Relaxed structures from a DFT study of the reaction Si-Si + HF → Si-F + H-Si of one molecule with one Si-Si bond in hydrogenated amorphous silicon carbide (SiC:H) with 42% H (modelled as Si40C44H60)

They can include metastable forms, forms that only their symmetry keeps from distorting, and reference structures, such as a clean host or a free molecule. Many lattices were held, and may come from another functional. Learned potentials proposed many of the starting structures, and made any amorphous part.

A cell of the film with the gas or its products, at a minimum along the reaction's path (44 C, 1 F, 61 H and 40 Si atoms), relaxed in r2SCAN+rVV10:
146
Lattice="11.5108 0.0147 0.3365 0.017 11.3964 0.351 0.337 0.3487 11.2962" pbc="T T T"
C 2.85 0.764 0.301
H 0.652 6.454 0.286
H 7.392 1.215 0.376
H 10.181 3.795 0.45
Si 1.085 1.44 0.45
H 6.607 8.036 0.541
C 4.223 3.676 0.65
H 8.899 6.172 0.621
H 3.304 4.241 0.845
C 8 0.469 0.935
C 11.119 0.303 1.016
Si 10.324 8.053 0.977
H 5.327 10.142 1.115
Si 9.575 1.458 1.244
H 6.879 5.355 1.446
C 9.409 6.548 1.518
H 4.706 3.453 1.605
Si 1.661 8.904 1.714
H 10.158 5.784 1.778
C 1.02 2.504 1.998
H 1.757 3.319 2.033
C 5.232 10.5 2.148
H 1.903 5.696 2.215
Si 6.708 0.143 2.305
H 4.692 6.683 2.277
Si 3.554 11.419 2.275
H 6.682 8.441 2.388
C 11.21 8.887 2.449
H 6.196 1.536 2.514
H 11.546 2.981 2.466
H 7.753 4.254 2.494
C 7.147 5.171 2.496
H 9.614 1.969 2.646
Si 2.303 7.039 2.716
H 8.267 8.976 2.797
C 2.743 9.856 2.936
Si 11.001 10.665 2.88
H 6.226 4.961 3.032
Si 8.266 6.624 2.954
H 3.744 2.255 3.116
C 4.172 7.195 3.103
C 7.457 8.306 3.148
Si 4.412 9.104 3.217
C 3.326 1.258 3.297
H 9.621 10.845 3.38
Si 1.476 1.45 3.547
H 11.369 4.935 3.826
C 0.622 11.151 4.029
H 3.815 0.871 4.199
H 4.09 4.802 4.242
C 1.217 7.712 4.197
Si 10.858 8.076 4.221
H 1.854 5.056 4.301
C 7.278 10.999 4.381
C 9.362 6.631 4.473
Si 1.791 9.677 4.505
H 8.315 11.306 4.521
H 0.433 3.311 4.617
H 6.656 0.224 4.709
Si 4.498 6.169 4.683
Si 6.908 9.19 4.74
H 8.489 3.729 4.795
C 1.154 2.603 5.036
H 9.931 2.74 5.01
H 6.43 4.754 4.961
Si 10.431 5.225 4.951
C 5.06 9.241 4.957
H 9.776 0.42 5.099
H 2.081 3.191 5.085
Si 1.578 6.191 5.206
C 9.445 3.665 5.333
C 6.25 5.748 5.389
H 4.79 8.273 5.41
H 4.509 0.325 5.822
Si 7.957 6.557 5.825
C 10.578 9.147 5.789
Si 10.998 11.024 5.777
F 4.346 3.002 6.114
C 3.182 6.583 6.07
C 7.552 8.3 6.293
H 5.934 5.503 6.417
C 11.467 5.908 6.414
C 2.51 9.795 6.407
Si 4.392 10.252 6.368
H 3.517 2.857 6.531
H 8.255 11.459 6.54
Si 0.585 2.12 6.775
H 3.42 5.845 6.853
Si 9.06 9.132 6.914
Si 11.385 7.769 7.003
Si 2.318 8.02 7.019
C 11.546 0.335 7.076
Si 9.162 3.76 7.169
C 8.419 5.512 7.406
C 8.469 10.882 7.443
H 5.377 7.133 7.54
Si 0.258 4.904 7.621
H 8.132 2.799 7.662
H 1.716 4.598 7.725
H 7.41 5.215 7.752
Si 6.372 8.21 7.752
H 3.799 0.399 7.936
C 5.489 9.844 7.882
Si 1.533 10.766 7.867
H 6.38 1.037 7.957
C 10.807 3.325 8.017
C 9.997 8.059 8.245
Si 6.878 11.028 8.44
Si 9.975 11.38 8.428
C 2.853 0.304 8.487
H 4.449 3.207 8.521
Si 2.185 2.054 8.606
Si 8.865 6.701 8.791
C 2.719 7.77 8.829
H 4.853 9.815 8.778
H 2.564 6.697 9.017
H 3.786 7.955 9.003
C 3.601 3.141 9.214
H 11.502 5.758 9.15
C 7.317 7.633 9.302
H 3.23 4.162 9.377
C 0.65 10.039 9.418
Si 10.414 9.413 9.453
C 9.93 0.866 9.685
Si 10.678 2.589 9.777
H 6.63 6.913 9.78
C 0.91 2.01 9.929
H 9.348 5.933 9.973
Si 1.692 8.678 10.107
C 7.241 10.639 10.217
H 11.485 6.969 10.501
H 4.8 10.968 10.466
H 5.614 1.897 10.642
Si 3.357 11.172 10.616
Si 7.702 8.881 10.656
H 6.388 11.014 10.783
Si 11.593 11.68 10.782
Si 4.271 2.51 10.884
C 0.504 7.541 10.929
C 9.5 9.385 11.117
Si 8.791 11.208 11.064
H 8.899 3.65 11.225
C 9.937 3.307 11.339
C 2.766 9.54 11.321
H 5.234 4.686 11.384
H 3.697 8.966 11.492

A cell of the film with the gas or its products, at a minimum along the reaction's path (44 C, 1 F, 61 H and 40 Si atoms), relaxed in r2SCAN+rVV10:
146
Lattice="11.5108 0.0147 0.3365 0.017 11.3964 0.351 0.337 0.3487 11.2962" pbc="T T T"
C 2.842 0.778 0.281
H 0.644 6.461 0.271
H 7.382 1.22 0.362
Si 1.074 1.45 0.44
H 10.167 3.801 0.443
H 6.591 8.045 0.527
C 4.165 3.713 0.599
H 8.893 6.176 0.609
H 3.237 4.281 0.729
C 7.989 0.473 0.922
C 11.109 0.311 1.008
Si 10.315 8.06 0.966
H 5.318 10.135 1.098
Si 9.564 1.464 1.236
H 6.87 5.363 1.43
C 9.402 6.553 1.506
H 4.593 3.511 1.585
Si 1.652 8.909 1.7
H 10.152 5.79 1.765
C 1.011 2.512 1.994
H 1.747 3.328 2.025
C 5.222 10.496 2.13
H 1.88 5.7 2.202
Si 6.695 0.145 2.289
H 4.679 6.677 2.27
Si 3.546 11.423 2.252
H 6.675 8.445 2.376
C 11.201 8.893 2.437
H 6.178 1.536 2.494
H 11.536 2.989 2.463
H 7.746 4.259 2.473
C 7.139 5.175 2.479
H 9.599 1.973 2.638
Si 2.288 7.041 2.703
H 8.26 8.98 2.786
Si 8.259 6.626 2.941
C 2.733 9.861 2.921
Si 10.993 10.672 2.87
H 6.219 4.962 3.016
H 3.739 2.257 3.087
C 4.156 7.187 3.096
C 7.45 8.309 3.136
Si 4.4 9.103 3.203
C 3.322 1.261 3.275
H 9.613 10.848 3.372
Si 1.473 1.462 3.543
H 11.367 4.941 3.817
C 0.614 11.161 4.019
H 3.814 0.876 4.176
C 1.208 7.718 4.186
Si 10.849 8.08 4.209
H 4.087 4.786 4.284
H 1.857 5.064 4.293
C 7.264 11.005 4.366
C 9.355 6.632 4.461
Si 1.781 9.684 4.491
H 8.3 11.317 4.506
H 0.606 3.416 4.639
H 6.638 0.232 4.689
Si 4.49 6.172 4.683
Si 6.898 9.195 4.726
H 8.509 3.695 4.772
H 6.432 4.772 4.938
Si 10.427 5.228 4.941
C 5.05 9.244 4.943
H 9.978 2.747 5.022
H 9.762 0.42 5.082
C 1.21 2.604 5.056
H 2.204 3.056 5.198
Si 1.573 6.198 5.197
C 9.457 3.66 5.326
C 6.247 5.761 5.371
H 4.781 8.277 5.399
H 4.501 0.331 5.806
Si 7.949 6.563 5.811
C 10.569 9.152 5.776
Si 10.988 11.03 5.763
C 3.174 6.593 6.064
F 5.698 2.713 6.321
C 7.544 8.307 6.28
Si 4.377 10.258 6.349
H 5.936 5.497 6.396
C 11.461 5.915 6.404
C 2.499 9.804 6.393
H 8.244 11.461 6.522
Si 0.575 2.127 6.773
H 3.404 5.853 6.848
H 6.026 2.034 6.897
Si 9.054 9.135 6.9
Si 11.376 7.775 6.991
Si 2.308 8.029 7.008
C 11.528 0.339 7.061
Si 9.155 3.766 7.158
C 8.406 5.516 7.391
C 8.459 10.89 7.429
H 5.36 7.144 7.523
Si 0.248 4.91 7.614
H 8.133 2.801 7.658
H 1.703 4.605 7.725
H 7.397 5.217 7.732
Si 6.362 8.212 7.735
H 3.776 0.417 7.911
C 5.479 9.853 7.866
Si 1.518 10.776 7.853
H 6.383 1.029 7.968
C 10.791 3.335 8.01
C 9.986 8.065 8.232
H 4.405 3.188 8.437
Si 6.882 10.999 8.429
Si 9.967 11.388 8.418
C 2.834 0.316 8.469
Si 2.159 2.071 8.575
Si 8.854 6.704 8.777
C 2.709 7.781 8.818
H 4.842 9.825 8.761
H 2.555 6.708 9.006
H 3.776 7.966 8.993
H 11.481 5.769 9.138
C 3.585 3.143 9.166
H 3.232 4.172 9.322
C 7.304 7.639 9.288
Si 10.403 9.419 9.442
C 0.637 10.048 9.406
C 9.918 0.874 9.674
Si 10.668 2.599 9.769
H 6.617 6.92 9.766
C 0.9 2.02 9.922
H 9.332 5.939 9.963
Si 1.681 8.689 10.094
C 7.232 10.646 10.205
H 4.785 10.983 10.443
H 11.477 6.979 10.486
H 5.605 1.928 10.628
Si 7.694 8.884 10.645
Si 3.341 11.187 10.596
Si 4.251 2.53 10.845
H 6.374 11.015 10.767
Si 11.584 11.692 10.772
C 0.495 7.55 10.915
C 9.488 9.39 11.106
Si 8.785 11.214 11.054
H 8.884 3.655 11.218
C 9.923 3.313 11.332
C 2.756 9.552 11.307
H 5.206 4.709 11.356
H 3.689 8.98 11.476

A cell of the film with the gas or its products, at a minimum along the reaction's path (44 C, 1 F, 61 H and 40 Si atoms), relaxed in r2SCAN+rVV10:
146
Lattice="11.5108 0.0147 0.3365 0.017 11.3964 0.351 0.337 0.3487 11.2962" pbc="T T T"
C 2.893 0.758 0.337
H 7.423 1.214 0.332
Si 1.132 1.471 0.366
H 5.092 4.238 0.497
H 6.647 8.055 0.51
H 8.941 6.161 0.583
C 11.174 0.321 0.921
C 8.039 0.473 0.89
Si 10.355 8.055 0.922
C 4.525 3.499 1.079
H 5.306 10.164 1.093
Si 9.622 1.465 1.171
H 6.925 5.372 1.392
H 3.662 4.023 1.502
C 9.447 6.551 1.475
H 10.201 5.794 1.745
Si 1.685 8.901 1.674
C 1.031 2.524 1.916
H 5.169 3.161 1.892
H 1.775 3.331 1.982
C 5.249 10.497 2.137
H 1.909 5.691 2.173
Si 6.749 0.128 2.267
H 4.705 6.658 2.259
Si 3.56 11.401 2.298
H 11.561 3.014 2.37
C 7.175 5.19 2.446
H 6.691 8.435 2.352
C 11.233 8.886 2.395
H 6.252 1.517 2.502
H 7.763 4.261 2.455
H 9.675 1.979 2.572
Si 2.312 7.032 2.679
H 8.273 8.986 2.751
Si 11.032 10.673 2.785
Si 8.295 6.633 2.905
C 2.763 9.831 2.917
H 6.242 5.003 2.967
C 4.18 7.171 3.08
C 7.474 8.306 3.106
H 3.739 2.227 3.165
Si 4.432 9.084 3.195
C 3.291 1.24 3.317
H 9.643 10.875 3.257
Si 1.436 1.456 3.469
H 11.358 4.939 3.784
C 0.616 11.141 3.96
C 1.221 7.706 4.159
Si 10.867 8.073 4.17
H 3.706 0.841 4.25
H 4.091 4.774 4.283
H 1.872 5.049 4.277
C 7.317 10.983 4.34
H 0.546 3.455 4.443
C 9.37 6.64 4.433
Si 1.797 9.679 4.469
H 8.361 11.266 4.473
H 6.711 0.224 4.667
H 8.465 3.781 4.718
Si 4.496 6.162 4.67
Si 6.925 9.186 4.703
C 1.043 2.611 4.925
H 6.449 4.774 4.882
Si 10.428 5.233 4.915
C 5.079 9.232 4.93
H 9.764 0.394 5.021
H 9.876 2.765 4.957
H 2.029 2.994 5.231
Si 1.587 6.189 5.174
C 9.401 3.695 5.286
C 6.258 5.749 5.345
H 4.819 8.267 5.394
C 10.577 9.129 5.737
Si 10.981 10.985 5.694
H 4.562 0.33 5.783
Si 7.957 6.57 5.783
C 3.181 6.597 6.045
C 7.559 8.304 6.258
Si 4.415 10.261 6.331
H 5.952 5.466 6.366
C 11.473 5.905 6.377
C 2.523 9.832 6.378
Si 0.263 2.104 6.535
H 8.26 11.454 6.499
H 3.407 5.859 6.833
Si 9.069 9.127 6.877
C 11.501 0.308 6.99
Si 11.396 7.77 6.959
Si 2.323 8.046 6.984
Si 9.071 3.786 7.12
F 3.342 2.753 7.231
H 1.428 2.256 7.419
C 8.395 5.543 7.373
C 8.469 10.877 7.403
H 5.4 7.124 7.511
H 8.024 2.833 7.583
H 1.668 4.534 7.728
H 7.38 5.284 7.726
Si 6.383 8.212 7.721
Si 1.571 10.857 7.828
H 3.882 0.348 7.924
H 6.384 1.035 7.918
C 10.712 3.316 7.93
Si 11.736 4.882 7.903
C 5.498 9.841 7.854
C 10.016 8.063 8.206
Si 6.885 11.029 8.408
Si 9.97 11.366 8.385
C 2.936 0.389 8.477
Si 2.58 2.225 8.647
H 4.861 9.807 8.748
Si 8.875 6.715 8.76
C 2.744 7.789 8.785
H 3.814 7.968 8.943
H 2.587 6.717 8.979
H 4.37 3.906 9.109
H 11.422 5.682 9.112
C 7.333 7.652 9.272
C 0.691 10.071 9.345
Si 10.45 9.419 9.409
C 9.985 0.87 9.632
Si 10.74 2.589 9.703
C 3.612 3.383 9.702
C 1.024 2.046 9.801
H 6.65 6.934 9.757
H 9.344 5.939 9.94
H 2.924 4.137 10.116
Si 1.726 8.713 10.052
C 7.279 10.659 10.181
H 11.527 6.992 10.423
H 4.842 10.971 10.455
Si 7.734 8.899 10.62
Si 3.404 11.208 10.613
H 5.68 1.881 10.706
Si 11.675 11.71 10.685
H 6.442 11.044 10.765
C 0.534 7.564 10.858
Si 8.844 11.217 11.019
Si 4.398 2.52 11.142
H 8.949 3.643 11.125
C 9.537 9.391 11.07
C 9.989 3.311 11.261
C 2.789 9.564 11.285
H 3.718 8.984 11.447
H 1.033 6.826 11.502
H 10.555 4.155 11.673

A cell of the film after the reaction (44 C, 1 F, 61 H and 40 Si atoms), relaxed in r2SCAN+rVV10:
146
Lattice="11.5108 0.0147 0.3365 0.017 11.3964 0.351 0.337 0.3487 11.2962" pbc="T T T"
H 0.709 6.454 0.244
C 2.912 0.746 0.323
H 7.46 1.229 0.336
H 5.054 4.271 0.316
Si 1.144 1.437 0.383
H 6.657 8.064 0.526
H 8.935 6.172 0.594
C 11.188 0.296 0.949
C 8.063 0.483 0.902
C 4.4 3.594 0.882
Si 10.378 8.043 0.94
H 3.485 4.149 1.115
H 5.322 10.199 1.11
Si 9.649 1.461 1.188
H 6.916 5.398 1.43
C 9.45 6.552 1.485
Si 1.71 8.886 1.696
H 4.912 3.35 1.815
H 10.187 5.78 1.758
C 1.044 2.503 1.906
H 0.07 2.992 2.011
H 1.802 3.293 1.987
H 1.966 5.676 2.196
C 5.267 10.528 2.157
Si 6.762 0.167 2.276
H 4.75 6.673 2.273
Si 3.569 11.416 2.314
H 6.699 8.467 2.364
C 11.265 8.87 2.409
H 6.257 1.563 2.478
H 7.79 4.292 2.472
C 7.188 5.211 2.478
H 9.703 1.97 2.591
Si 2.352 7.023 2.696
H 8.287 9.017 2.742
Si 11.044 10.648 2.813
Si 8.308 6.666 2.92
C 2.789 9.832 2.925
H 6.266 5.005 3.015
C 4.218 7.186 3.089
C 7.489 8.341 3.109
H 3.707 2.255 3.164
Si 4.463 9.1 3.204
C 3.273 1.262 3.33
H 9.652 10.838 3.278
Si 1.407 1.441 3.478
H 11.364 4.996 3.782
C 0.637 11.104 3.977
C 1.259 7.686 4.169
Si 10.899 8.069 4.187
H 3.71 0.869 4.256
H 0.371 3.401 4.313
H 4.138 4.788 4.278
H 1.889 5.014 4.301
C 9.4 6.714 4.434
C 7.327 11.032 4.353
Si 1.831 9.654 4.481
H 8.367 11.331 4.496
H 6.708 0.259 4.681
H 9.586 2.957 4.734
Si 4.527 6.179 4.678
Si 6.958 9.224 4.713
H 8.324 4.152 4.827
C 0.856 2.596 4.87
H 6.459 4.794 4.938
Si 10.438 5.301 4.914
C 5.111 9.25 4.939
H 9.784 0.202 5.039
C 9.295 3.87 5.247
Si 1.613 6.167 5.187
H 1.78 3.033 5.257
C 6.282 5.785 5.367
H 4.862 8.281 5.402
Si 11.044 10.905 5.741
H 4.553 0.337 5.795
Si 7.988 6.607 5.795
C 10.643 9.074 5.786
H 9.925 1.786 6.135
C 3.21 6.581 6.055
C 7.588 8.335 6.267
Si 4.436 10.262 6.345
H 5.978 5.545 6.399
C 11.5 5.899 6.391
C 2.558 9.804 6.394
H 8.316 11.444 6.525
Si 11.295 2.05 6.625
H 3.447 5.843 6.838
Si 9.113 9.116 6.905
C 11.591 0.269 7.035
Si 11.43 7.741 6.994
Si 2.358 8.022 7.006
Si 9.108 3.828 7.115
F 2.231 2.593 7.231
C 8.416 5.577 7.39
C 8.517 10.863 7.427
H 5.419 7.16 7.514
H 8.082 2.851 7.575
Si 0.233 4.902 7.615
H 7.4 5.301 7.728
Si 6.412 8.239 7.728
Si 1.601 10.816 7.844
H 6.45 1.049 7.928
H 1.677 4.747 7.916
C 5.531 9.868 7.862
H 3.912 0.355 7.956
C 10.77 3.343 7.958
C 10.048 8.046 8.241
Si 6.933 11.035 8.421
Si 10.022 11.338 8.401
C 2.96 0.314 8.503
H 4.67 3.184 8.694
Si 2.48 2.073 8.751
Si 8.886 6.72 8.79
C 2.784 7.777 8.808
H 4.897 9.828 8.758
H 2.636 6.703 8.999
H 3.85 7.971 8.974
H 11.274 5.731 9.098
C 7.346 7.674 9.283
C 3.843 3.131 9.414
Si 10.478 9.401 9.438
C 0.723 10.048 9.384
C 10.008 0.858 9.641
H 3.46 4.152 9.556
Si 10.748 2.579 9.693
C 1.007 2.013 9.832
H 6.657 6.956 9.76
H 9.299 5.937 9.986
Si 1.753 8.683 10.079
C 7.303 10.666 10.199
H 11.555 6.96 10.45
H 4.88 10.942 10.486
Si 7.749 8.906 10.639
Si 3.44 11.15 10.638
Si 11.674 11.678 10.719
H 6.467 11.056 10.78
H 5.768 1.809 10.863
C 0.557 7.537 10.884
Si 8.864 11.217 11.036
Si 4.443 2.469 11.065
H 8.99 3.646 11.148
C 9.556 9.39 11.095
C 10.027 3.299 11.271
C 2.826 9.521 11.311
H 3.75 8.935 11.48
H 10.608 4.139 11.671

A cell of the film with the gas or its products, at a minimum along the reaction's path (44 C, 1 F, 61 H and 40 Si atoms), relaxed in r2SCAN+rVV10:
146
Lattice="11.2553 -0.079 0.1815 -0.0796 11.4437 -0.0946 0.1815 -0.0948 11.2771" pbc="T T T"
Si 0.412 6.79 0.045
C 0.815 2.997 0.072
H 6.094 7.759 0.101
C 2.02 5.904 0.36
C 6.572 2.9 0.547
C 1.693 0.087 0.614
H 9.607 5.573 0.602
H 1.806 8.846 0.686
H 3.289 3.583 0.879
Si 1.94 4.185 0.996
H 2.716 6.473 0.985
H 4.359 10.038 1
Si 7.88 1.65 1.101
C 9.392 2.827 1.108
H 4.463 1.658 1.222
Si 8.843 7.973 1.162
Si 11.019 11.255 1.209
H 7.603 5.786 1.327
H 6.23 3.468 1.424
Si 11.024 2.048 1.574
C 10.708 7.654 1.555
C 8.031 9.668 1.63
H 9.047 3.704 1.673
H 6.97 9.414 1.772
H 11.22 8.555 1.9
C 7.838 6.617 2.005
C 4.197 1.391 2.247
Si 2.379 0.727 2.267
H 6.883 7.003 2.373
H 10.697 6.973 2.419
H 5.406 10.345 2.545
C 7.408 0.933 2.807
C 0.883 1.85 2.833
H 4.033 4.165 2.779
C 1.505 4.628 2.792
H 0.458 4.985 2.763
H 8.372 6.205 2.87
C 10.444 10.794 2.986
Si 8.506 10.871 3.036
Si 5.543 0.321 3.067
H 2.112 5.494 3.074
Si 4.299 2.865 3.437
H 8.561 3.388 3.545
H 9.695 8.133 3.823
H 2.124 10.061 3.791
C 2.025 11.151 3.771
Si 1.448 3.171 3.926
Si 0.376 0.502 4.008
Si 7.545 2.4 3.981
H 6.053 5.872 4.335
Si 10.162 9.445 4.335
C 5.868 3.102 4.371
H 6.989 8.166 4.608
C 2.998 2.448 4.713
C 5.028 0.309 4.893
C 8.635 10.369 4.851
Si 3.153 0.571 5.134
H 9.8 4.683 5.068
H 3.286 5.42 5.135
H 5.207 10.767 5.185
Si 5.727 4.752 5.257
H 0.885 8.595 5.39
Si 7.618 9.036 5.642
Si 5.859 1.779 5.74
C 7.81 1.837 5.743
Si 0.09 3.082 5.743
H 10.274 6.63 5.795
C 11.198 9.01 5.845
C 10.969 1.071 5.921
C 3.942 4.969 5.894
C 9.882 4.161 6.028
Si 9.112 0.457 6.07
H 0.2 9.995 6.222
Si 3.237 3.279 6.339
Si 8.278 3.453 6.639
H 4.399 8.29 6.551
H 6.255 10.926 6.634
H 4.001 5.693 6.711
C 6.81 4.745 6.792
H 10.153 4.923 6.767
Si 10.221 7.684 6.837
C 6.567 9.909 6.818
H 2.503 8.989 6.918
C 2.567 0.258 6.954
C 1.464 3.075 7.101
C 8.411 8.056 7.117
C 4.784 2.36 7.182
Si 1.021 1.221 7.282
H 2.797 7.157 7.511
Si 5.242 8.976 7.563
Si 7.306 6.469 7.727
C 8.81 -0.058 7.827
H 0.186 6.089 7.865
Si 2.634 10.095 7.882
H 8.69 2.979 7.969
H 1.242 3.614 8.031
H 7.956 0.58 8.098
Si 3.979 0.87 8.067
Si 5.774 3.701 8.095
Si 7.89 9.786 8.089
H 2.368 5.748 8.412
C 10.975 6.947 8.411
C 4.406 10.479 8.399
H 9.608 0.265 8.48
C 2.722 6.784 8.54
H 10.492 9.749 8.458
C 5.929 7.511 8.631
H 8.399 4.463 8.746
H 6.741 2.968 8.924
C 0.486 0.855 9.073
C 8.205 5.488 9.06
H 3.032 2.66 9.192
C 4.762 4.697 9.323
Si 4.46 6.538 9.305
Si 1.2 7.7 9.26
H 10.822 1.346 9.442
H 3.762 4.256 9.392
C 1.601 9.559 9.384
Si 11.264 10.447 9.517
C 3.31 1.69 9.628
H 10.289 3.142 9.55
F 8.357 1.805 9.745
Si 9.683 6.339 9.701
C 7.181 9.937 9.909
H 7.563 5.412 9.952
Si 5.374 10.592 9.998
H 9.294 8.597 10.086
Si 7.01 8.101 10.165
H 8.175 1.06 10.333
H 4.117 1.927 10.328
H 5.223 4.467 10.295
H 5.613 0.574 10.464
Si 1.708 1.37 10.505
C 8.813 7.734 10.543
H 2.645 5.774 10.644
H 4.375 6.917 10.727
Si 10.62 3.536 10.936
H 7.256 3.497 11.145
C 10.509 5.366 11.057
H 4.49 8.634 11.131
Si 2.449 9.861 11.079
C 10.27 10.348 11.086
C 4.306 9.711 11.232
H 5.88 2.417 11.303
H 10.428 9.287 11.305
Si 8.379 10.612 11.306

A cell of the film with the gas or its products, at a minimum along the reaction's path (44 C, 1 F, 61 H and 40 Si atoms), relaxed in r2SCAN+rVV10:
146
Lattice="11.2553 -0.079 0.1815 -0.0796 11.4437 -0.0946 0.1815 -0.0948 11.2771" pbc="T T T"
C 0.813 2.988 0.077
Si 0.413 6.779 0.054
H 6.093 7.753 0.111
C 2.021 5.894 0.366
C 1.695 0.079 0.619
C 6.564 2.862 0.559
H 9.608 5.563 0.609
H 1.81 8.838 0.691
H 3.287 3.572 0.885
Si 7.883 1.578 1.031
Si 1.937 4.175 1.002
H 2.717 6.462 0.993
H 4.359 10.039 1.006
C 9.379 2.797 1.087
H 4.462 1.648 1.228
Si 8.843 7.968 1.173
Si 11.018 11.245 1.212
H 7.617 5.767 1.337
H 6.208 3.373 1.464
Si 11.015 2.036 1.576
C 10.71 7.644 1.563
C 8.037 9.655 1.632
H 9.009 3.662 1.655
H -0.032 8.624 1.724
H 6.975 9.399 1.776
C 7.845 6.603 2.012
Si 2.378 0.719 2.272
C 4.197 1.381 2.252
H 6.886 6.985 2.376
H 10.7 6.965 2.428
H 5.402 10.336 2.554
C 7.408 0.927 2.803
C 0.879 1.843 2.838
H 4.031 4.158 2.786
C 1.503 4.621 2.798
H 0.455 4.974 2.768
H 8.377 6.195 2.881
C 10.443 10.787 2.992
Si 8.498 10.862 3.036
Si 5.553 0.314 3.068
H 2.108 5.489 3.079
Si 4.299 2.856 3.439
H 8.564 3.383 3.546
H 9.691 8.125 3.832
H 2.123 10.054 3.795
C 2.025 11.145 3.776
Si 1.448 3.162 3.93
Si 0.374 0.494 4.011
Si 7.549 2.385 3.965
Si 10.161 9.438 4.339
C 5.871 3.096 4.371
H 6.071 5.872 4.353
H 6.99 8.164 4.622
C 3 2.44 4.718
C 5.028 0.303 4.898
C 8.638 10.364 4.86
Si 3.154 0.562 5.139
H 9.805 4.683 5.087
H 3.289 5.409 5.136
H 5.211 10.761 5.19
Si 5.729 4.741 5.255
H 0.885 8.585 5.391
Si 5.865 1.771 5.736
C 7.812 1.831 5.74
Si 0.093 3.073 5.75
Si 7.621 9.035 5.653
H 10.271 6.624 5.807
C 11.199 9.002 5.849
C 10.97 1.065 5.929
C 3.946 4.962 5.897
C 9.886 4.156 6.044
Si 9.114 0.449 6.076
H 0.205 9.987 6.224
Si 3.233 3.273 6.342
Si 8.278 3.441 6.626
H 4.402 8.284 6.561
H 6.253 10.921 6.644
H 4.003 5.693 6.71
C 6.811 4.734 6.803
H 10.152 4.913 6.788
Si 10.223 7.681 6.845
C 6.569 9.907 6.83
H 2.504 8.979 6.925
C 2.568 0.251 6.959
C 1.466 3.068 7.108
C 8.413 8.055 7.128
C 4.792 2.351 7.19
Si 1.021 1.212 7.289
H 2.799 7.136 7.52
Si 5.244 8.973 7.573
Si 7.313 6.48 7.739
C 8.804 -0.051 7.839
H 0.188 6.084 7.872
Si 2.632 10.086 7.889
H 8.688 2.962 7.961
H 1.244 3.607 8.038
H 7.931 0.562 8.105
Si 3.977 0.858 8.076
Si 5.743 3.723 8.065
Si 7.889 9.79 8.108
H 2.372 5.732 8.433
C 10.98 6.943 8.418
C 4.405 10.474 8.407
H 9.582 0.284 8.51
H 10.491 9.749 8.458
C 2.726 6.77 8.551
C 5.931 7.508 8.643
H 8.435 4.473 8.719
H 6.703 2.979 8.939
C 0.488 0.848 9.079
C 8.218 5.484 9.056
H 3.022 2.656 9.191
C 4.796 4.697 9.347
Si 4.464 6.537 9.317
Si 1.202 7.692 9.27
H 7.659 2.292 9.4
C 1.6 9.551 9.391
H 10.823 1.337 9.451
H 10.293 3.137 9.547
H 3.82 4.226 9.496
Si 11.259 10.441 9.525
C 3.307 1.69 9.631
Si 9.689 6.339 9.711
F 8.322 1.752 9.853
H 7.578 5.384 9.947
C 7.182 9.938 9.922
Si 5.379 10.59 10.007
H 9.29 8.597 10.104
Si 7.014 8.105 10.183
H 4.112 1.93 10.332
H 5.33 4.503 10.289
H 5.605 0.575 10.461
Si 1.706 1.362 10.513
C 8.814 7.727 10.553
H 2.645 5.764 10.651
H 4.376 6.908 10.74
Si 10.617 3.524 10.94
C 10.51 5.355 11.063
H 4.498 8.633 11.141
Si 2.451 9.854 11.085
C 10.264 10.348 11.09
H 7.249 3.522 11.224
C 4.308 9.709 11.238
H 5.875 2.416 11.283
H 10.412 9.286 11.308
Si 8.37 10.652 11.32
